Relaxed structures: Im-3m Na(110) on P63/m PrBr3(10-10)

11 cells of Na(110) on 4 of PrBr3(10-10), with [3-31] along [1-213]; the film is strained by +3.9% and −0.3% in the plane and −1.8% along its normal. The learned potential PET-MAD placed the film on the substrate, for up to three pairs of terminations. DFT then relaxed up to 6 Å on each side of the interface, with the rest of the substrate held and the rest of the film rigid, and the same atoms of each slab alone.

The interface (Br72Na44Pr24), relaxed in r2SCAN+rVV10:
140
Lattice="4.4416 7.9343 0 -13.3248 7.9343 0 0 0 43.2" pbc="T T F"
Br -7.769 4.936 6.569
Br -3.328 4.936 6.569
Br 1.114 4.936 6.569
Br -7.769 12.871 6.569
Br -12.209 9.755 8.062
Br -7.768 9.755 8.062
Br -3.326 9.755 8.062
Br 1.115 9.755 8.062
Pr -5.546 3.993 8.374
Pr -1.104 3.993 8.374
Pr -9.987 11.927 8.374
Pr -5.546 11.927 8.374
Br -9.991 7.062 8.693
Br -5.549 7.062 8.693
Br -1.107 7.062 8.693
Br 3.334 7.062 8.693
Br -7.77 4.796 10.354
Br -3.329 4.796 10.354
Br 1.113 4.797 10.354
Br -7.77 12.731 10.354
Pr -12.215 7.913 10.655
Pr -7.773 7.913 10.655
Pr -3.332 7.913 10.655
Pr 1.11 7.913 10.655
Br -1.112 2.075 10.894
Br -9.995 10.009 10.894
Br -5.553 10.009 10.894
Br -1.112 10.009 10.894
Br -9.994 6.673 12.389
Br -5.552 6.673 12.389
Br -1.11 6.673 12.389
Br 3.331 6.673 12.389
Br -12.214 9.195 13.571
Br -7.773 9.195 13.571
Br -3.331 9.195 13.571
Br 1.11 9.195 13.571
Br -7.773 5.832 15.028
Br -3.331 5.832 15.028
Br 1.11 5.832 15.028
Br -7.773 13.767 15.028
Pr -9.994 7.934 15.27
Pr -5.552 7.934 15.27
Pr -1.11 7.934 15.27
Pr 3.331 7.934 15.27
Br -1.11 3.126 15.619
Br -9.994 11.06 15.619
Br -5.552 11.06 15.619
Br -1.11 11.06 15.619
Br -12.214 8.776 17.212
Br -7.773 8.776 17.212
Br -3.331 8.776 17.212
Br 1.11 8.776 17.212
Pr -3.331 3.967 17.561
Pr 1.11 3.967 17.561
Pr -7.773 11.902 17.561
Pr -3.331 11.902 17.561
Br -9.994 6.069 17.803
Br -5.552 6.069 17.803
Br -1.11 6.069 17.803
Br 3.331 6.069 17.803
Br -1.11 2.706 19.26
Br -9.994 10.641 19.26
Br -5.552 10.641 19.26
Br -1.11 10.641 19.26
Br -7.773 5.228 20.442
Br -3.331 5.228 20.442
Br 1.11 5.228 20.442
Br -7.773 13.162 20.442
Br -12.221 9.837 21.926
Br -7.785 9.831 21.921
Br -3.34 9.829 21.908
Br 1.126 9.842 21.919
Pr -5.556 3.989 22.106
Pr -1.106 3.994 22.129
Pr -9.999 11.918 22.117
Pr -5.553 11.912 22.126
Br -10.003 7.075 22.444
Br -5.572 7.084 22.439
Br 3.336 7.078 22.422
Br -1.111 7.082 22.456
Br -3.345 4.826 24.146
Br 1.112 4.812 24.141
Br -7.776 12.737 24.122
Br -7.77 4.815 24.151
Pr -12.232 7.901 24.312
Pr -7.798 7.906 24.318
Pr -3.366 7.91 24.31
Pr 1.156 7.908 24.305
Br -1.121 10.056 24.714
Br -1.105 2.139 24.828
Br -10.005 10.077 24.813
Br -5.561 10.078 24.782
Br -10.052 6.734 26.248
Br 3.357 6.681 26.228
Br -5.599 6.827 26.24
Br -1.077 6.838 26.197
Na -4.849 4.121 26.756
Na 1.383 3.189 27.07
Na -8.012 11.973 27.161
Na -4.078 12.443 27.468
Na -2.054 2.166 27.885
Na -5.385 9.079 28.009
Na -1.607 9.206 28.04
Na -9.12 8.691 28.171
Na 1.253 6.728 28.314
Na -12.609 7.686 28.318
Na -2.334 5.761 28.547
Na -4.267 3.576 30.632
Na -10 12.875 30.642
Na -7.302 6.548 30.712
Na -3.476 10.901 30.74
Na -0.323 4.166 30.783
Na -7.191 10.226 30.818
Na -6.384 13.694 30.751
Na -10.953 9.445 30.965
Na -3.897 7.392 31.057
Na -0.344 7.9 31.124
Na 3.194 8.576 31.076
Na -2.665 2.173 33.806
Na 0.969 2.894 33.806
Na -5.895 5.058 33.806
Na -2.261 5.78 33.806
Na 1.373 6.501 33.806
Na -9.125 7.943 33.806
Na -5.491 8.665 33.806
Na -1.857 9.386 33.806
Na -8.721 11.55 33.806
Na -5.087 12.271 33.806
Na -8.318 15.156 33.806
Na -1.049 0.734 36.708
Na -4.279 3.62 36.708
Na -0.646 4.341 36.708
Na -7.51 6.505 36.708
Na -3.876 7.226 36.708
Na -0.242 7.948 36.708
Na -10.74 9.39 36.708
Na -7.106 10.111 36.708
Na -3.472 10.833 36.708
Na -10.336 12.997 36.708
Na -6.702 13.718 36.708

The strained slab of Im-3m Na(110) alone (Na44), relaxed in r2SCAN+rVV10:
44
Lattice="4.4416 7.9343 0 -13.3248 7.9343 0 0 0 22.4" pbc="T T F"
Na -2.682 2.188 6.87
Na 0.954 2.901 6.865
Na -5.915 5.076 6.88
Na -2.279 5.8 6.869
Na 1.35 6.514 6.875
Na -9.147 7.949 6.881
Na -5.513 8.677 6.885
Na -1.883 9.403 6.878
Na -8.733 11.564 6.876
Na -5.099 12.287 6.877
Na -8.337 15.167 6.875
Na -1.081 0.74 9.73
Na -4.298 3.623 9.727
Na -0.666 4.35 9.721
Na -7.539 6.518 9.73
Na -3.902 7.233 9.733
Na -0.274 7.954 9.729
Na -10.772 9.399 9.732
Na -7.132 10.125 9.735
Na -3.495 10.847 9.735
Na -10.363 12.999 9.729
Na -6.732 13.728 9.726
Na -2.688 2.192 12.633
Na 0.946 2.914 12.633
Na -5.919 5.078 12.633
Na -2.285 5.799 12.633
Na 1.349 6.52 12.633
Na -9.149 7.963 12.633
Na -5.515 8.684 12.633
Na -1.881 9.406 12.633
Na -8.745 11.569 12.633
Na -5.111 12.291 12.633
Na -8.341 15.176 12.633
Na -1.073 0.754 15.535
Na -4.303 3.639 15.535
Na -0.669 4.361 15.535
Na -7.534 6.524 15.535
Na -3.9 7.246 15.535
Na -0.265 7.967 15.535
Na -10.764 9.41 15.535
Na -7.13 10.131 15.535
Na -3.496 10.852 15.535
Na -10.36 13.016 15.535
Na -6.726 13.737 15.535
